Relaxed structures from a DFT study of these cases:
- N in place of one Si atom in the top plane of the Si/Ti-terminated C54-TiSi2(131) surface; axes a < b < c
- N in place of one Si atom 0.5 Å below the Si/Ti-terminated C54-TiSi2(131) surface; axes a < b < c
- N in place of one Si atom 2.8 Å below the Si/Ti-terminated C54-TiSi2(131) surface; axes a < b < c
- N in place of one Si atom 4.6 Å below the Si/Ti-terminated C54-TiSi2(131) surface; axes a < b < c

They can include metastable forms, forms that only their symmetry keeps from distorting, and reference structures, such as a clean host or a free molecule. Many lattices were held, and may come from another functional. Learned potentials proposed many of the starting structures, and made any amorphous part.

A slab (1 N, 39 Si and 20 Ti atoms), relaxed in rev-vdW-DF2 with the first 18 atoms held:
60
Lattice="8.3057 0 0 -4.139 8.8658 0 0 0 23.3" pbc="T T F"
Si -1.577 3.965 5.5
Si 1.216 3.954 5.54
Ti 3.972 3.96 5.52
Ti -2.25 8.393 5.52
Si 0.507 8.398 5.5
Si 3.299 8.387 5.54
Si 0.493 1.588 6.075
Si 3.285 1.577 6.115
Ti 6.042 1.582 6.095
Ti -0.18 6.015 6.095
Si 2.576 6.021 6.075
Si 5.368 6.01 6.115
Ti -0.194 3.316 7.821
Si 2.562 3.321 7.801
Si 5.355 3.31 7.841
Si -0.868 7.743 7.841
Ti 1.889 7.749 7.821
Si 4.646 7.754 7.801
Si 4.61 0.958 8.324
Si -1.614 5.388 8.324
Ti 1.865 0.941 8.365
Si 7.419 0.934 8.381
Si 1.198 5.365 8.385
Ti 3.948 5.375 8.364
Si 1.184 2.661 10.133
Ti 3.952 2.674 10.104
Si 6.706 2.674 10.086
Ti -2.266 7.103 10.109
Si 0.48 7.103 10.089
Si 3.266 7.098 10.127
Si 0.469 0.29 10.673
Si 3.256 0.292 10.697
Ti 6 0.296 10.686
Ti -0.21 4.735 10.7
Si 2.553 4.741 10.67
Si 5.333 4.735 10.684
Ti -0.207 2.044 12.386
Si 2.538 2.033 12.369
Si 5.331 2.033 12.412
Ti 1.864 6.477 12.42
Si 4.629 6.472 12.391
Si -0.884 6.472 12.484
Si 0.433 8.544 12.932
Si -1.626 4.082 12.988
Ti 3.929 4.099 12.979
Ti -2.303 8.531 13.01
Si 3.314 8.506 13.041
Si 1.215 4.071 13.079
Si 6.674 1.495 14.54
Si 0.388 5.841 14.593
Si 1.175 1.467 14.657
Ti -2.281 5.86 14.663
Si 3.287 5.855 14.687
Ti 3.991 1.323 14.845
Si 4.583 7.946 15.23
Ti -0.245 3.465 15.252
Si 5.299 3.541 15.272
Si 2.503 3.572 15.268
Ti 1.709 8.002 15.287
N 4.461 0.022 16.053

A slab (1 N, 39 Si and 20 Ti atoms), relaxed in rev-vdW-DF2 with the first 18 atoms held:
60
Lattice="8.3057 0 0 -4.139 8.8658 0 0 0 23.3" pbc="T T F"
Si -1.577 3.965 5.5
Si 1.216 3.954 5.54
Ti 3.972 3.96 5.52
Ti -2.25 8.393 5.52
Si 0.507 8.398 5.5
Si 3.299 8.387 5.54
Si 0.493 1.588 6.075
Si 3.285 1.577 6.115
Ti 6.042 1.582 6.095
Ti -0.18 6.015 6.095
Si 2.576 6.021 6.075
Si 5.368 6.01 6.115
Ti -0.194 3.316 7.821
Si 2.562 3.321 7.801
Si 5.355 3.31 7.841
Si -0.868 7.743 7.841
Ti 1.889 7.749 7.821
Si 4.646 7.754 7.801
Si 4.608 0.962 8.32
Si -1.615 5.39 8.317
Ti 1.864 0.942 8.363
Si 7.427 0.93 8.389
Si 1.202 5.363 8.379
Ti 3.95 5.375 8.367
Si 1.178 2.658 10.13
Ti 3.945 2.67 10.111
Si 6.699 2.675 10.082
Ti -2.268 7.1 10.1
Si 0.487 7.1 10.079
Si 3.282 7.099 10.132
Si 0.49 0.293 10.699
Si 3.252 0.3 10.676
Ti 6.019 0.298 10.688
Ti -0.219 4.727 10.675
Si 2.542 4.742 10.657
Si 5.324 4.738 10.686
Ti -0.243 2.034 12.408
Si 2.527 2.031 12.356
Si 5.335 2.031 12.43
Si -0.893 6.408 12.443
Ti 1.874 6.464 12.423
Si 4.653 6.512 12.399
Si 0.4 8.484 12.826
Si 1.196 4.037 13.018
Si -1.642 4.08 12.994
Ti 3.928 4.123 12.972
Si 3.331 8.506 13.101
Ti -2.198 8.535 13.195
Si 0.403 5.756 14.54
Ti 3.91 1.507 14.604
N -0.265 8.455 14.574
Si 1.141 1.549 14.691
Si 6.593 1.492 14.683
Ti -2.279 5.909 14.667
Si 3.284 5.876 14.697
Ti 1.629 7.909 15.084
Ti -0.3 3.484 15.276
Si 2.504 3.6 15.323
Si 5.257 3.617 15.299
Si 4.456 7.947 15.362

A slab (1 N, 39 Si and 20 Ti atoms), relaxed in rev-vdW-DF2 with the first 18 atoms held:
60
Lattice="8.3057 0 0 -4.139 8.8658 0 0 0 23.3" pbc="T T F"
Si -1.577 3.965 5.5
Si 1.216 3.954 5.54
Ti 3.972 3.96 5.52
Ti -2.25 8.393 5.52
Si 0.507 8.398 5.5
Si 3.299 8.387 5.54
Si 0.493 1.588 6.075
Si 3.285 1.577 6.115
Ti 6.042 1.582 6.095
Ti -0.18 6.015 6.095
Si 2.576 6.021 6.075
Si 5.368 6.01 6.115
Ti -0.194 3.316 7.821
Si 2.562 3.321 7.801
Si 5.355 3.31 7.841
Si -0.868 7.743 7.841
Ti 1.889 7.749 7.821
Si 4.646 7.754 7.801
Si 4.606 0.954 8.328
Si -1.615 5.389 8.324
Ti 1.864 0.941 8.361
Si 7.42 0.935 8.374
Si 1.2 5.366 8.385
Ti 3.946 5.374 8.359
Si 1.187 2.661 10.136
Ti 3.949 2.673 10.106
Si 6.705 2.674 10.085
Ti -2.265 7.104 10.115
Si 0.471 7.108 10.088
Si 3.271 7.1 10.125
Si 0.48 0.299 10.667
Si 3.255 0.297 10.714
Ti 6.006 0.291 10.692
Ti -0.208 4.736 10.709
Si 2.551 4.732 10.673
Si 5.342 4.733 10.684
Si 4.597 6.489 12.347
Ti -0.228 2.049 12.388
Si 5.339 2.027 12.425
Si 2.503 2.062 12.392
Ti 1.871 6.487 12.394
Si -0.869 6.431 12.534
Si 0.462 8.521 12.918
Si -1.633 4.102 12.958
Ti 3.942 4.098 12.981
Ti -2.285 8.52 13.021
Si 3.31 8.524 13.033
Si 1.203 4.099 13.084
Si 6.661 1.51 14.621
Ti -2.507 5.756 14.634
Si 1.116 1.459 14.656
Si 3.089 5.838 14.671
Ti 3.916 1.262 14.793
Si 2.489 3.509 15.244
Ti -0.254 3.595 15.16
Si 5.261 3.42 15.304
Si 4.568 7.937 15.255
Ti 1.818 8.026 15.251
Si -1.047 7.468 15.388
N 0.104 8.592 15.993

A slab (1 N, 39 Si and 20 Ti atoms), relaxed in rev-vdW-DF2 with the first 18 atoms held:
60
Lattice="8.3057 0 0 -4.139 8.8658 0 0 0 23.3" pbc="T T F"
Si -1.577 3.965 5.5
Si 1.216 3.954 5.54
Ti 3.972 3.96 5.52
Ti -2.25 8.393 5.52
Si 0.507 8.398 5.5
Si 3.299 8.387 5.54
Si 0.493 1.588 6.075
Si 3.285 1.577 6.115
Ti 6.042 1.582 6.095
Ti -0.18 6.015 6.095
Si 2.576 6.021 6.075
Si 5.368 6.01 6.115
Ti -0.194 3.316 7.821
Si 2.562 3.321 7.801
Si 5.355 3.31 7.841
Si -0.868 7.743 7.841
Ti 1.889 7.749 7.821
Si 4.646 7.754 7.801
Si 4.613 0.955 8.333
Si -1.611 5.389 8.323
Ti 1.867 0.94 8.364
Si 7.42 0.934 8.379
Si 1.203 5.364 8.383
Ti 3.949 5.374 8.366
Si 1.202 2.667 10.136
Ti 3.949 2.67 10.118
Si 6.708 2.66 10.091
Ti -2.269 7.109 10.103
Si 0.494 7.1 10.098
Si 3.274 7.099 10.133
Si 0.47 0.307 10.656
Si 3.272 0.284 10.701
Ti 6.018 0.289 10.725
Ti -0.208 4.721 10.674
Si 5.359 4.723 10.681
Si 2.557 4.755 10.65
Si 2.501 2.059 12.343
Ti -0.229 2.013 12.422
Si 5.323 2.015 12.443
Si 4.676 6.453 12.366
Si -0.843 6.442 12.469
Ti 1.873 6.463 12.47
Si -1.608 4.071 12.909
Si 1.213 4.065 12.927
Ti 3.966 4.095 12.944
Ti -2.28 8.519 12.966
Si 0.424 8.549 13.02
Si 3.339 8.49 13.08
Si 3.329 5.909 14.629
Ti 3.453 1.541 14.697
Ti -2.275 5.749 14.655
Si 0.339 5.795 14.691
Si 6.74 1.314 14.787
Ti 0.181 3.176 15.163
Si 5.427 3.33 15.216
Si -3.626 7.894 15.223
Ti 1.812 7.866 15.243
Si -1 7.93 15.275
N 2 2.661 15.584
Si 3.215 3.911 15.85

A slab (1 N, 39 Si and 20 Ti atoms), relaxed in rev-vdW-DF2 with the first 18 atoms held:
60
Lattice="8.3057 0 0 -4.139 8.8658 0 0 0 23.3" pbc="T T F"
Si -1.577 3.965 5.5
Si 1.216 3.954 5.54
Ti 3.972 3.96 5.52
Ti -2.25 8.393 5.52
Si 0.507 8.398 5.5
Si 3.299 8.387 5.54
Si 0.493 1.588 6.075
Si 3.285 1.577 6.115
Ti 6.042 1.582 6.095
Ti -0.18 6.015 6.095
Si 2.576 6.021 6.075
Si 5.368 6.01 6.115
Ti -0.194 3.316 7.821
Si 2.562 3.321 7.801
Si 5.355 3.31 7.841
Si -0.868 7.743 7.841
Ti 1.889 7.749 7.821
Si 4.646 7.754 7.801
Si 4.617 0.953 8.312
Si -1.609 5.388 8.338
Ti 1.864 0.942 8.367
Si 7.423 0.93 8.387
Si 1.193 5.368 8.374
Ti 3.953 5.376 8.364
Si 1.183 2.683 10.125
Ti 3.96 2.671 10.085
Si 6.717 2.666 10.1
Ti -2.275 7.104 10.108
Si 0.493 7.088 10.091
Si 3.268 7.103 10.118
Si 3.28 0.276 10.632
Si 2.568 4.743 10.647
Si 0.474 0.314 10.672
Ti 6.009 0.293 10.698
Ti -0.218 4.733 10.707
Si 5.366 4.723 10.72
Si 2.6 2.062 12.205
Si 5.338 2.014 12.438
Ti 1.823 6.427 12.419
Si 4.63 6.479 12.376
Si -0.871 6.446 12.492
Ti -0.172 1.964 12.551
Si 1.255 4.037 12.966
Si -1.631 4.09 13.019
Ti 3.94 4.09 12.972
Si 3.19 8.43 12.973
Si 0.427 8.543 12.977
Ti -2.291 8.586 13.003
N 1.18 1.132 14.384
Ti 3.6 1.503 14.592
Si 3.279 5.91 14.63
Si 0.385 5.757 14.685
Ti -2.358 5.964 14.719
Si 6.362 1.528 14.84
Ti 0.376 2.77 15.064
Si -3.777 8.409 15.107
Ti 1.88 7.927 15.243
Si -0.768 7.898 15.313
Si 5.168 3.585 15.403
Si 2.75 3.779 15.514

A slab (1 N, 39 Si and 20 Ti atoms), relaxed in rev-vdW-DF2 with the first 18 atoms held:
60
Lattice="8.3057 0 0 -4.139 8.8658 0 0 0 23.3" pbc="T T F"
Si -1.577 3.965 5.5
Si 1.216 3.954 5.54
Ti 3.972 3.96 5.52
Ti -2.25 8.393 5.52
Si 0.507 8.398 5.5
Si 3.299 8.387 5.54
Si 0.493 1.588 6.075
Si 3.285 1.577 6.115
Ti 6.042 1.582 6.095
Ti -0.18 6.015 6.095
Si 2.576 6.021 6.075
Si 5.368 6.01 6.115
Ti -0.194 3.316 7.821
Si 2.562 3.321 7.801
Si 5.355 3.31 7.841
Si -0.868 7.743 7.841
Ti 1.889 7.749 7.821
Si 4.646 7.754 7.801
Si 4.612 0.957 8.321
Si -1.614 5.391 8.325
Ti 1.867 0.938 8.366
Si 7.424 0.929 8.388
Si 1.202 5.365 8.379
Ti 3.949 5.375 8.367
Si 1.177 2.659 10.125
Ti 3.947 2.676 10.106
Si 6.702 2.664 10.088
Ti -2.269 7.109 10.108
Si 0.493 7.101 10.093
Si 3.275 7.087 10.142
Si 0.461 0.291 10.669
Si 3.275 0.295 10.679
Ti 6.033 0.285 10.704
Ti -0.215 4.724 10.683
Si 2.541 4.739 10.662
Si 5.334 4.736 10.699
Ti -0.203 2.006 12.429
Si 2.559 2.04 12.367
Si 5.333 2.012 12.438
Si -0.897 6.447 12.43
Ti 1.857 6.471 12.427
Si 4.607 6.498 12.425
Si -1.651 4.07 12.935
Si 0.435 8.513 12.95
Si 1.204 4.054 13.003
Ti 3.929 4.095 12.968
Ti -2.284 8.544 12.957
Si 3.28 8.492 13.1
Ti -2.315 5.851 14.642
Si 0.354 5.864 14.608
Ti 3.949 1.394 14.684
Si 3.318 5.884 14.729
Si 6.619 1.322 14.793
Si 1.287 1.39 14.787
Ti -0.299 3.485 15.205
Si 2.545 3.514 15.183
Ti 1.699 7.831 15.222
Si 5.249 3.523 15.273
Si -0.98 7.937 15.261
N -0.176 1.632 15.766

A slab (1 N, 39 Si and 20 Ti atoms), relaxed in rev-vdW-DF2 with the first 18 atoms held:
60
Lattice="8.3057 0 0 -4.139 8.8658 0 0 0 23.3" pbc="T T F"
Si -1.577 3.965 5.5
Si 1.216 3.954 5.54
Ti 3.972 3.96 5.52
Ti -2.25 8.393 5.52
Si 0.507 8.398 5.5
Si 3.299 8.387 5.54
Si 0.493 1.588 6.075
Si 3.285 1.577 6.115
Ti 6.042 1.582 6.095
Ti -0.18 6.015 6.095
Si 2.576 6.021 6.075
Si 5.368 6.01 6.115
Ti -0.194 3.316 7.821
Si 2.562 3.321 7.801
Si 5.355 3.31 7.841
Si -0.868 7.743 7.841
Ti 1.889 7.749 7.821
Si 4.646 7.754 7.801
Ti 1.859 0.937 8.333
Si 4.606 0.969 8.335
Si -1.613 5.378 8.308
Si 7.405 0.94 8.388
Si 1.208 5.359 8.363
Ti 3.95 5.382 8.352
Si 1.209 2.67 10.1
Si 6.717 2.669 10.146
Ti -2.268 7.08 10.081
Si 0.518 7.077 10.08
Si 3.267 7.113 10.131
Ti 3.999 2.65 10.221
Si 3.265 0.216 10.647
Si 0.467 0.302 10.62
Si 2.566 4.746 10.629
Ti -0.181 4.709 10.667
Si 5.376 4.737 10.689
Ti 5.993 0.329 10.766
Si 2.419 1.982 12.186
Ti -0.137 2.066 12.395
N 4.2 2.277 12.367
Si -0.907 6.377 12.416
Ti 1.933 6.45 12.436
Si 4.654 6.515 12.357
Ti 3.972 4.144 12.934
Si 0.389 8.33 12.877
Ti -2.268 8.519 12.905
Si -1.593 4.069 13.005
Si 3.33 8.548 13.012
Si 1.241 4.096 13.066
Ti 4.042 1.516 14.219
Si 6.647 1.544 14.525
Si 1.345 1.46 14.645
Ti -2.231 5.887 14.673
Si 0.427 5.913 14.735
Si 3.37 5.91 14.733
Ti 1.847 7.989 15.131
Ti -0.173 3.455 15.237
Si 5.324 3.538 15.244
Si -3.633 8.025 15.226
Si -0.889 8.069 15.182
Si 2.652 3.507 15.253

A slab (1 N, 39 Si and 20 Ti atoms), relaxed in rev-vdW-DF2 with the first 18 atoms held:
60
Lattice="8.3057 0 0 -4.139 8.8658 0 0 0 23.3" pbc="T T F"
Si -1.577 3.965 5.5
Si 1.216 3.954 5.54
Ti 3.972 3.96 5.52
Ti -2.25 8.393 5.52
Si 0.507 8.398 5.5
Si 3.299 8.387 5.54
Si 0.493 1.588 6.075
Si 3.285 1.577 6.115
Ti 6.042 1.582 6.095
Ti -0.18 6.015 6.095
Si 2.576 6.021 6.075
Si 5.368 6.01 6.115
Ti -0.194 3.316 7.821
Si 2.562 3.321 7.801
Si 5.355 3.31 7.841
Si -0.868 7.743 7.841
Ti 1.889 7.749 7.821
Si 4.646 7.754 7.801
Ti 1.866 0.944 8.343
Si 4.61 0.956 8.314
Si -1.617 5.382 8.33
Si 7.411 0.941 8.401
Si 1.2 5.359 8.372
Ti 3.954 5.367 8.372
Si 1.196 2.666 10.115
Ti 3.947 2.688 10.07
Ti -2.255 7.104 10.116
Si 0.499 7.08 10.09
Si 3.279 7.107 10.133
Si 6.65 2.664 10.205
Si 0.478 0.31 10.63
Si 3.311 0.318 10.696
Ti 6.017 0.285 10.686
Ti -0.223 4.706 10.717
Si 2.561 4.749 10.659
Si 5.336 4.728 10.723
Si 2.537 2.09 12.28
Ti -0.116 2.056 12.396
Ti 1.901 6.458 12.43
Si 4.637 6.487 12.388
Si -0.875 6.463 12.456
Si 0.423 8.465 12.86
Ti -2.295 8.564 12.922
Si 3.275 8.552 12.98
Si -1.634 4.066 13.056
Si 1.244 4.088 13.084
Ti 3.967 4.091 13.053
N 5.372 2.688 13.623
Ti 3.998 1.492 14.45
Si 6.632 1.548 14.523
Si 1.299 1.441 14.682
Ti -2.264 5.937 14.687
Si 0.367 5.926 14.697
Si 3.326 5.926 14.723
Ti 1.792 7.995 15.159
Si -3.744 8.051 15.21
Si -0.958 8.052 15.215
Ti -0.158 3.475 15.266
Si 2.51 3.532 15.256
Si 5.384 3.55 15.47

A slab (1 N, 39 Si and 20 Ti atoms), relaxed in rev-vdW-DF2 with the first 18 atoms held:
60
Lattice="8.3057 0 0 -4.139 8.8658 0 0 0 23.3" pbc="T T F"
Si -1.577 3.965 5.5
Si 1.216 3.954 5.54
Ti 3.972 3.96 5.52
Ti -2.25 8.393 5.52
Si 0.507 8.398 5.5
Si 3.299 8.387 5.54
Si 0.493 1.588 6.075
Si 3.285 1.577 6.115
Ti 6.042 1.582 6.095
Ti -0.18 6.015 6.095
Si 2.576 6.021 6.075
Si 5.368 6.01 6.115
Ti -0.194 3.316 7.821
Si 2.562 3.321 7.801
Si 5.355 3.31 7.841
Si -0.868 7.743 7.841
Ti 1.889 7.749 7.821
Si 4.646 7.754 7.801
Si 4.608 0.949 8.299
Ti 1.861 0.934 8.367
Si 7.418 0.939 8.389
Si -1.624 5.371 8.385
Si 1.209 5.363 8.374
Ti 3.985 5.355 8.507
Si 1.194 2.697 10.109
Ti 3.978 2.704 10.103
Si 6.751 2.69 10.089
Ti -2.312 7.093 10.131
Si 0.469 7.156 10.075
Si 3.277 7.23 10.171
N 4.202 4.541 10.611
Ti -0.169 4.759 10.646
Si 2.429 4.947 10.605
Si 3.231 0.295 10.689
Si 0.484 0.384 10.68
Ti 5.984 0.357 10.682
Ti -0.206 2.12 12.449
Si 2.549 2.116 12.396
Si -0.905 6.508 12.384
Ti 1.851 6.583 12.442
Si 4.541 6.681 12.426
Si 5.337 2.069 12.464
Ti 3.938 4.23 12.721
Si -1.688 4.17 12.799
Si 0.416 8.591 12.94
Si 1.187 4.169 12.973
Ti -2.292 8.642 12.992
Si 3.245 8.628 13.07
Ti -2.305 5.889 14.561
Si 0.319 5.959 14.629
Ti 3.911 1.446 14.657
Si 6.525 1.524 14.678
Si 3.321 5.88 14.685
Si 1.167 1.476 14.751
Ti -0.322 3.535 15.123
Si 2.545 3.574 15.085
Si 5.169 3.621 15.187
Ti 1.788 7.941 15.203
Si -3.716 7.97 15.257
Si -1.008 8.003 15.285

A slab (1 N, 39 Si and 20 Ti atoms), relaxed in rev-vdW-DF2 with the first 18 atoms held:
60
Lattice="8.3057 0 0 -4.139 8.8658 0 0 0 23.3" pbc="T T F"
Si -1.577 3.965 5.5
Si 1.216 3.954 5.54
Ti 3.972 3.96 5.52
Ti -2.25 8.393 5.52
Si 0.507 8.398 5.5
Si 3.299 8.387 5.54
Si 0.493 1.588 6.075
Si 3.285 1.577 6.115
Ti 6.042 1.582 6.095
Ti -0.18 6.015 6.095
Si 2.576 6.021 6.075
Si 5.368 6.01 6.115
Ti -0.194 3.316 7.821
Si 2.562 3.321 7.801
Si 5.355 3.31 7.841
Si -0.868 7.743 7.841
Ti 1.889 7.749 7.821
Si 4.646 7.754 7.801
Ti 1.867 0.929 8.35
Si 4.607 0.948 8.316
Si -1.64 5.385 8.311
Si 1.217 5.36 8.332
Ti 3.94 5.378 8.33
Si 7.429 0.93 8.404
Si 6.687 2.668 10.019
Si 0.522 7.132 10.046
Si 1.239 2.648 10.12
Ti 3.955 2.67 10.082
Si 3.294 7.108 10.124
Ti -2.266 6.975 10.239
Si 0.464 0.32 10.667
Si 3.223 0.284 10.676
Ti 6.005 0.304 10.691
Ti -0.133 4.741 10.655
Si 2.805 4.799 10.742
N -1.719 5.41 11.493
Ti -0.275 2.087 12.417
Si 2.488 2.095 12.359
Si 5.255 2.102 12.37
Ti 1.785 6.513 12.431
Si 4.476 6.548 12.541
Si -0.883 6.585 12.655
Si -1.899 4.146 12.837
Si 0.429 8.627 12.947
Ti -2.378 8.617 12.992
Si 1.161 4.103 13.053
Si 3.197 8.562 13.063
Ti 3.805 4.131 13.151
Ti 3.826 1.469 14.644
Si 6.463 1.515 14.626
Si 1.103 1.461 14.721
Ti -2.388 5.858 14.726
Si 0.278 5.923 14.754
Si 3.126 5.919 14.809
Ti -0.396 3.516 15.123
Si 4.515 7.99 15.242
Si 2.341 3.533 15.313
Si -1.063 8.005 15.304
Ti 1.695 7.976 15.255
Si 5.209 3.523 15.392
